Relaxed structures: I41/a BaWO4(101) on P21 HfZrO4(001) [ferroelectric hafnia (100)]

2 cells of BaWO4(101) on 3 of HfZrO4(001), with [1-1-1] along [110]; the film is strained by +3.8% and −4.5% in the plane and +1.0% along its normal. The learned potential PET-MAD placed the film on the substrate, for up to three pairs of terminations. DFT then relaxed up to 6 Å on each side of the interface, with the rest of the substrate held and the rest of the film rigid, and the same atoms of each slab alone.

The interface (16 Ba, 24 Hf, 160 O, 16 W and 24 Zr atoms), relaxed in r2SCAN+rVV10:
240
Lattice="5.0394 5.0603 0 -10.0787 5.0603 0 0 0 56" pbc="T T F"
O -0.033 1.251 7.142
O -5.072 6.311 7.142
O -0.033 6.311 7.142
O -7.528 3.938 7.317
O -2.488 3.938 7.317
O 2.551 3.938 7.317
Zr -1.22 2.526 8.1
Zr -6.26 7.587 8.1
Zr -1.22 7.587 8.1
Zr -8.858 5.111 8.25
Zr -3.819 5.111 8.25
Zr 1.22 5.111 8.25
O -2.753 1.614 8.953
O -7.792 6.674 8.953
O -2.753 6.674 8.953
O -5.121 3.786 9.223
O -0.081 3.786 9.223
O -5.121 8.847 9.223
O -0.124 1.265 9.746
O -5.163 6.325 9.746
O -0.124 6.325 9.746
O -7.767 4.186 10.071
O -2.727 4.186 10.071
O 2.312 4.186 10.071
Hf -3.839 2.529 10.678
Hf 1.201 2.529 10.678
Hf -3.839 7.589 10.678
Hf -6.219 5.081 10.995
Hf -1.18 5.081 10.995
Hf 3.86 5.081 10.995
O -2.212 1.747 11.571
O -7.251 6.807 11.571
O -2.212 6.807 11.571
O -4.85 3.791 11.98
O 0.189 3.791 11.98
O -4.85 8.852 11.98
O 0.182 1.266 12.297
O -4.858 6.327 12.297
O 0.182 6.327 12.297
O -7.185 4.362 12.784
O -2.145 4.362 12.784
O 2.894 4.362 12.784
Zr -1.181 2.51 13.314
Zr -6.22 7.57 13.314
Zr -1.181 7.57 13.314
Zr -8.904 5.04 13.644
Zr -3.864 5.04 13.644
Zr 1.175 5.04 13.644
O -2.9 1.832 14.175
O -7.939 6.892 14.175
O -2.9 6.892 14.175
O -5.237 3.784 14.718
O -0.197 3.784 14.718
O -5.237 8.844 14.718
O -0.206 1.252 14.887
O -5.246 6.313 14.887
O -0.206 6.313 14.887
O -7.906 4.335 15.413
O -2.866 4.335 15.413
O 2.173 4.335 15.413
Hf -3.876 2.516 15.935
Hf 1.164 2.516 15.935
Hf -3.876 7.576 15.935
Hf -6.208 5.046 16.27
Hf -1.168 5.046 16.27
Hf 3.871 5.046 16.27
O -2.177 1.805 16.792
O -7.217 6.865 16.792
O -2.177 6.865 16.792
O -4.837 3.782 17.318
O 0.202 3.782 17.318
O -4.837 8.843 17.318
O 0.193 1.254 17.487
O -4.846 6.314 17.487
O 0.193 6.314 17.487
O -7.183 4.362 18.03
O -2.144 4.362 18.03
O 2.895 4.362 18.03
Zr -1.18 2.51 18.561
Zr -6.219 7.57 18.561
Zr -1.18 7.57 18.561
Zr -8.902 5.04 18.891
Zr -3.863 5.04 18.891
Zr 1.176 5.04 18.891
O -2.899 1.832 19.422
O -7.938 6.892 19.422
O -2.899 6.892 19.422
O -5.236 3.784 19.964
O -0.196 3.784 19.964
O -5.236 8.844 19.964
O -0.205 1.252 20.134
O -5.245 6.313 20.134
O -0.205 6.313 20.134
O -7.905 4.335 20.66
O -2.865 4.335 20.66
O 2.174 4.335 20.66
Hf -3.874 2.516 21.182
Hf 1.165 2.516 21.182
Hf -3.874 7.576 21.182
Hf -6.206 5.046 21.517
Hf -1.167 5.046 21.517
Hf 3.872 5.046 21.517
O -2.176 1.805 22.039
O -7.216 6.865 22.039
O -2.176 6.865 22.039
O -4.856 3.794 22.49
O 0.187 3.795 22.496
O -4.842 8.845 22.518
O 0.194 1.246 22.791
O -4.868 6.298 22.863
O 0.154 6.315 22.864
O -7.187 4.323 23.271
O -2.176 4.306 23.292
O 2.865 4.313 23.27
Zr -1.186 2.511 23.841
Zr -6.259 7.579 23.821
Zr -1.195 7.633 23.847
Zr -8.85 5.066 24.133
Zr -3.803 5.028 24.193
Zr 1.185 5.035 24.166
O -7.86 6.776 24.704
O -2.784 1.679 24.775
O -2.82 6.799 24.756
O -4.905 3.563 25.016
O -0.044 3.69 25.026
O -5.123 8.806 25.075
O -0.149 1.184 25.52
O -5.219 6.206 25.771
O -7.632 4.15 25.938
O 2.303 4.086 25.901
O -0.074 6.152 25.875
O -2.622 4.207 26.1
Hf -3.841 7.691 26.434
Hf 1.108 2.567 26.486
Hf -3.759 2.577 26.566
Hf 3.847 4.963 26.668
Hf -6.286 5.122 27.123
Hf -1.217 5.171 27.174
O -2.34 1.347 27.495
O -7.886 6.365 27.485
O -5.103 3.557 27.634
O -2.768 6.519 27.591
O -0.169 3.512 27.732
O -5.033 8.806 27.69
O -5.932 5.687 29.18
O -0.746 5.806 29.207
Ba -1.095 1.841 29.771
Ba -3.618 6.872 29.933
O 1.971 5.174 30.187
O 1.493 1.73 30.293
O -3.215 3.34 30.488
W -7.172 5.817 30.579
O -6.002 7.972 30.611
O -7.742 4.133 30.653
W 0.305 5.382 30.66
O -0.24 3.814 31.274
O -0.329 0.36 31.868
O -2.481 5.597 31.937
W -3.094 3.924 32.149
O 0.31 6.471 32.072
W -5.826 8.806 32.177
O -6.745 6.084 32.306
O -4.697 4.091 32.901
O -2.056 2.846 33.139
O 2.757 3.839 33.144
O -4.504 7.982 33.066
Ba 0.671 2.338 33.343
Ba -1.793 7.639 33.385
Ba -5.521 5.981 34.678
Ba 2.038 5.981 34.678
O -0.235 0.385 34.89
O -2.755 5.445 34.89
O -7.633 4.44 35.185
O -0.074 4.44 35.185
O 2.185 2.242 35.657
O -0.334 7.302 35.657
W -1.664 4.555 35.98
W -4.183 9.616 35.98
O -2.245 2.891 36.259
O -4.765 7.952 36.259
O -4.715 4.689 36.989
O 2.844 4.689 36.989
W -5.29 3.022 37.266
W 2.269 3.022 37.266
O -9.139 5.337 37.588
O -1.58 5.337 37.588
O 0.68 3.135 38.063
O -1.84 8.195 38.063
O -4.197 2.135 38.357
O -6.717 7.195 38.357
Ba -1.435 1.597 38.568
Ba -3.955 6.657 38.568
Ba -7.616 5.14 39.85
Ba -0.057 5.14 39.85
O -4.85 4.604 40.063
O 2.709 4.604 40.063
O -2.169 3.599 40.357
O -4.688 8.659 40.357
O 0.091 1.4 40.83
O -2.429 6.46 40.83
W -3.758 3.714 41.153
W -6.278 8.774 41.153
O -6.859 7.11 41.432
O 0.7 7.11 41.432
O -6.81 3.847 42.161
O 0.749 3.847 42.161
W 0.174 2.18 42.438
W -2.345 7.241 42.438
O -3.675 4.495 42.761
O 3.884 4.495 42.761
O -1.415 2.293 43.236
O -3.934 7.354 43.236
O 1.267 1.293 43.529
O -1.252 6.354 43.529
Ba -6.049 5.816 43.741
Ba 1.51 5.816 43.741
Ba -2.184 4.277 45.025
Ba -4.704 9.337 45.025
O -7.002 3.81 45.262
O 0.557 3.81 45.262
O -4.27 2.737 45.547
O -6.79 7.798 45.547
O -4.509 5.56 46.14
O 3.05 5.56 46.14
W 1.678 2.885 46.306
W -0.842 7.945 46.306
O 1.133 1.197 46.546
O -1.387 6.257 46.546
O -1.461 3.034 47.43
O -3.98 8.095 47.43
W -1.914 1.323 47.739
W -4.433 6.383 47.739
O -5.903 3.57 47.932
O 1.656 3.57 47.932
O -6.005 6.426 48.556
O 1.554 6.426 48.556
Ba -8.155 5.075 48.726
Ba -0.596 5.075 48.726
O -0.685 0.633 48.814
O -3.205 5.693 48.814

The strained slab of I41/a BaWO4(101) alone (16 Ba, 64 O and 16 W atoms), relaxed in r2SCAN+rVV10:
96
Lattice="5.0394 5.0603 0 -10.0787 5.0603 0 0 0 33.6" pbc="T T F"
O -8.363 6.112 7.222
O -0.804 6.112 7.223
Ba -0.897 1.666 7.335
Ba -3.415 6.727 7.335
O -5.574 5.384 7.486
O 1.985 5.383 7.488
O -3.144 3.183 8.08
O -5.664 8.244 8.08
W -7.143 5.419 8.305
W 0.416 5.419 8.306
O -0.031 3.709 8.62
O -2.55 8.77 8.619
O -0.062 0.482 9.486
O -2.582 5.542 9.486
W -3.146 3.859 9.713
W -5.665 8.919 9.712
O -7.048 6.256 9.891
O 0.51 6.256 9.892
O -4.766 4.02 10.452
O 2.793 4.02 10.452
O -2.027 2.919 10.747
O -4.546 7.979 10.747
Ba 0.721 2.474 10.989
Ba -1.799 7.534 10.989
Ba -5.503 5.985 12.269
Ba 2.056 5.985 12.269
O -0.217 0.389 12.481
O -2.737 5.449 12.481
O -7.615 4.444 12.776
O -0.056 4.444 12.776
O 2.204 2.246 13.249
O -0.316 7.306 13.249
W -1.645 4.559 13.572
W -4.165 9.62 13.572
O -2.227 2.895 13.851
O -4.747 7.956 13.851
O -4.697 4.693 14.58
O 2.862 4.693 14.58
W -5.272 3.026 14.857
W 2.287 3.026 14.857
O -9.121 5.341 15.179
O -1.562 5.341 15.179
O 0.698 3.139 15.655
O -1.821 8.199 15.655
O -4.179 2.139 15.948
O -6.699 7.199 15.948
Ba -1.417 1.601 16.159
Ba -3.937 6.661 16.159
Ba -7.598 5.144 17.442
Ba -0.039 5.144 17.442
O -4.831 4.608 17.654
O 2.728 4.608 17.654
O -2.151 3.603 17.948
O -4.67 8.663 17.948
O 0.109 1.404 18.421
O -2.411 6.465 18.421
W -3.74 3.718 18.744
W -6.26 8.778 18.744
O -6.841 7.114 19.023
O 0.718 7.114 19.023
O -6.792 3.851 19.752
O 0.767 3.851 19.752
W 0.193 2.184 20.029
W -2.327 7.245 20.029
O -3.657 4.499 20.352
O 3.902 4.499 20.352
O -1.396 2.297 20.827
O -3.916 7.358 20.827
O 1.285 1.298 21.121
O -1.234 6.358 21.121
Ba -6.031 5.82 21.332
Ba 1.528 5.82 21.332
Ba -2.166 4.281 22.617
Ba -4.686 9.341 22.617
O -6.984 3.814 22.854
O 0.575 3.814 22.854
O -4.252 2.741 23.139
O -6.771 7.802 23.139
O -4.491 5.564 23.731
O 3.068 5.564 23.731
W 1.696 2.889 23.897
W -0.824 7.949 23.897
O 1.151 1.201 24.137
O -1.368 6.261 24.137
O -1.442 3.039 25.021
O -3.962 8.099 25.021
W -1.895 1.327 25.33
W -4.415 6.387 25.33
O -5.885 3.574 25.524
O 1.674 3.574 25.524
O -5.987 6.43 26.147
O 1.572 6.43 26.147
Ba -8.136 5.079 26.317
Ba -0.577 5.079 26.317
O -0.667 0.637 26.405
O -3.187 5.697 26.405

The interface (16 Ba, 24 Hf, 160 O, 16 W and 24 Zr atoms), relaxed in r2SCAN+rVV10:
240
Lattice="5.0394 5.0603 0 -10.0787 5.0603 0 0 0 56" pbc="T T F"
O 0.007 1.216 7.121
O -5.032 6.276 7.121
O 0.007 6.276 7.121
O -7.593 3.902 7.311
O -2.554 3.902 7.311
O 2.485 3.902 7.311
Hf -3.832 2.496 8.05
Hf 1.207 2.496 8.05
Hf -3.832 7.556 8.05
Hf -6.269 5.092 8.232
Hf -1.23 5.092 8.232
Hf 3.809 5.092 8.232
O -2.33 1.572 8.917
O -7.369 6.633 8.917
O -2.33 6.633 8.917
O -4.938 3.769 9.158
O 0.101 3.769 9.158
O -4.938 8.83 9.158
O 0.096 1.246 9.704
O -4.943 6.306 9.704
O 0.096 6.306 9.704
O -7.303 4.206 10.046
O -2.263 4.206 10.046
O 2.776 4.206 10.046
Zr -1.208 2.51 10.661
Zr -6.247 7.57 10.661
Zr -1.208 7.57 10.661
Zr -8.889 5.065 10.952
Zr -3.85 5.065 10.952
Zr 1.189 5.065 10.952
O -2.867 1.769 11.542
O -7.906 6.83 11.542
O -2.867 6.83 11.542
O -5.218 3.786 11.975
O -0.178 3.786 11.975
O -5.218 8.846 11.975
O -0.197 1.26 12.28
O -5.236 6.321 12.28
O -0.196 6.321 12.28
O -7.907 4.335 12.758
O -2.868 4.335 12.758
O 2.172 4.335 12.758
Hf -3.877 2.516 13.28
Hf 1.163 2.516 13.28
Hf -3.877 7.576 13.28
Hf -6.209 5.046 13.616
Hf -1.169 5.046 13.616
Hf 3.87 5.046 13.616
O -2.178 1.805 14.137
O -7.218 6.865 14.137
O -2.179 6.865 14.137
O -4.838 3.782 14.663
O 0.201 3.782 14.663
O -4.838 8.843 14.663
O 0.192 1.254 14.833
O -4.847 6.314 14.833
O 0.192 6.314 14.833
O -7.185 4.362 15.376
O -2.145 4.362 15.376
O 2.894 4.362 15.376
Zr -1.181 2.51 15.906
Zr -6.22 7.57 15.906
Zr -1.181 7.57 15.906
Zr -8.904 5.04 16.236
Zr -3.864 5.04 16.236
Zr 1.175 5.04 16.236
O -2.9 1.832 16.767
O -7.939 6.892 16.767
O -2.9 6.892 16.767
O -5.237 3.784 17.31
O -0.197 3.784 17.31
O -5.237 8.844 17.31
O -0.206 1.252 17.479
O -5.246 6.313 17.479
O -0.206 6.313 17.479
O -7.906 4.335 18.005
O -2.866 4.335 18.005
O 2.173 4.335 18.005
Hf -3.876 2.516 18.527
Hf 1.164 2.516 18.527
Hf -3.876 7.576 18.527
Hf -6.208 5.046 18.862
Hf -1.168 5.046 18.862
Hf 3.871 5.046 18.862
O -2.177 1.805 19.384
O -7.217 6.865 19.384
O -2.177 6.865 19.384
O -4.837 3.782 19.91
O 0.202 3.782 19.91
O -4.837 8.843 19.91
O 0.193 1.254 20.08
O -4.846 6.314 20.08
O 0.193 6.314 20.08
O -7.183 4.362 20.622
O -2.144 4.362 20.622
O 2.895 4.362 20.622
Zr -1.18 2.51 21.153
Zr -6.219 7.57 21.153
Zr -1.18 7.57 21.153
Zr -8.902 5.04 21.483
Zr -3.863 5.04 21.483
Zr 1.176 5.04 21.483
O -2.899 1.832 22.014
O -7.938 6.892 22.014
O -2.899 6.892 22.014
O -5.204 3.78 22.492
O -0.184 3.8 22.482
O -5.217 8.846 22.459
O -0.196 1.241 22.844
O -5.273 6.284 22.797
O -0.136 6.314 22.915
O -2.818 4.341 23.236
O -7.907 4.277 23.259
O 2.212 4.257 23.255
Hf 1.206 2.526 23.803
Hf -3.801 2.616 23.763
Hf -3.891 7.554 23.79
Hf 3.827 5.037 24.124
Hf -6.305 5.039 24.175
Hf -1.171 5.065 24.198
O -2.323 1.626 24.688
O -2.258 6.775 24.739
O -7.344 6.742 24.773
O -5.07 8.714 24.939
O 0.059 3.673 25.015
O -5.057 3.608 25.068
O -4.919 6.212 25.445
O 0.164 1.089 25.69
O -2.371 4.091 25.787
O -7.437 4.189 25.992
O -0.092 6.052 26.036
O 2.653 4.184 26.116
Zr -1.195 2.512 26.37
Zr -6.114 7.757 26.485
Zr -3.998 4.839 26.622
Zr -1.439 7.531 26.621
Zr -8.677 5.301 27.125
Zr 1.16 5.006 27.233
O -2.428 1.466 27.508
O -2.899 6.343 27.484
O -7.012 6.409 27.601
O -5.145 3.626 27.68
O -4.754 8.728 27.663
O -0.032 3.373 27.753
O 0.979 5.486 29.311
O -9.056 5.802 29.294
Ba -4.468 6.791 29.703
Ba -1.603 1.961 29.842
O -1.692 6.544 30.035
O -6.399 5.112 30.3
O -6.675 8.197 30.532
O -4.141 2.767 30.576
W -0.258 5.803 30.676
W -8.068 5.305 30.762
O -0.727 4.122 31.029
O -3.565 8.727 31.2
O -3.636 5.28 31.812
O -0.85 0.445 31.855
W 3.539 3.85 32.134
W -4.177 3.634 32.172
O -8.124 6.297 32.247
O -0.094 6.387 32.407
O 1.931 4.064 32.879
O -5.716 3.904 33.052
O -2.896 2.921 33.196
O -5.479 7.893 33.16
Ba -0.173 2.478 33.432
Ba -2.713 7.339 33.368
Ba -6.4 5.926 34.704
Ba 1.159 5.926 34.704
O -3.634 5.391 34.916
O 3.925 5.391 34.916
O -8.512 4.386 35.211
O -0.953 4.386 35.211
O 1.306 2.187 35.684
O -1.213 7.247 35.684
W -2.543 4.501 36.007
W -5.062 9.561 36.007
O -3.124 2.837 36.286
O -5.644 7.897 36.286
O -5.594 4.634 37.015
O 1.965 4.634 37.015
W 1.39 2.967 37.292
W -1.129 8.028 37.292
O 0.06 0.222 37.614
O -2.459 5.282 37.614
O -0.199 3.08 38.09
O -2.718 8.14 38.09
O -7.596 7.141 38.383
O -0.037 7.141 38.383
Ba -2.314 1.542 38.594
Ba -4.834 6.602 38.594
Ba -8.495 5.085 39.877
Ba -0.936 5.085 39.877
O -5.728 4.55 40.089
O 1.831 4.55 40.089
O -3.048 3.544 40.384
O -5.567 8.605 40.384
O -0.788 1.346 40.857
O -3.308 6.406 40.857
W -4.637 3.659 41.179
W 2.922 3.66 41.179
O -7.738 7.056 41.458
O -0.179 7.056 41.458
O -0.13 3.793 42.188
O -2.649 8.853 42.188
W -0.704 2.126 42.465
W -3.224 7.186 42.465
O -4.554 4.441 42.787
O 3.005 4.441 42.787
O -2.293 2.239 43.262
O -4.813 7.299 43.262
O 0.388 1.239 43.556
O -2.131 6.299 43.556
Ba -6.928 5.761 43.767
Ba 0.631 5.761 43.767
Ba -3.063 4.222 45.052
Ba -5.583 9.283 45.052
O -0.322 3.755 45.289
O -2.842 8.816 45.289
O -5.149 2.683 45.574
O 2.41 2.683 45.574
O -5.388 5.506 46.166
O 2.171 5.506 46.166
W 0.799 2.83 46.332
W -1.721 7.89 46.332
O 0.254 1.143 46.572
O -2.266 6.203 46.572
O -2.34 2.98 47.456
O -4.859 8.04 47.456
W -5.312 6.328 47.765
W 2.247 6.328 47.765
O -6.782 3.515 47.959
O 0.777 3.515 47.959
O -6.884 6.372 48.582
O 0.675 6.372 48.582
Ba -9.033 5.02 48.752
Ba -1.474 5.02 48.752
O -4.084 5.638 48.84
O 3.475 5.638 48.84
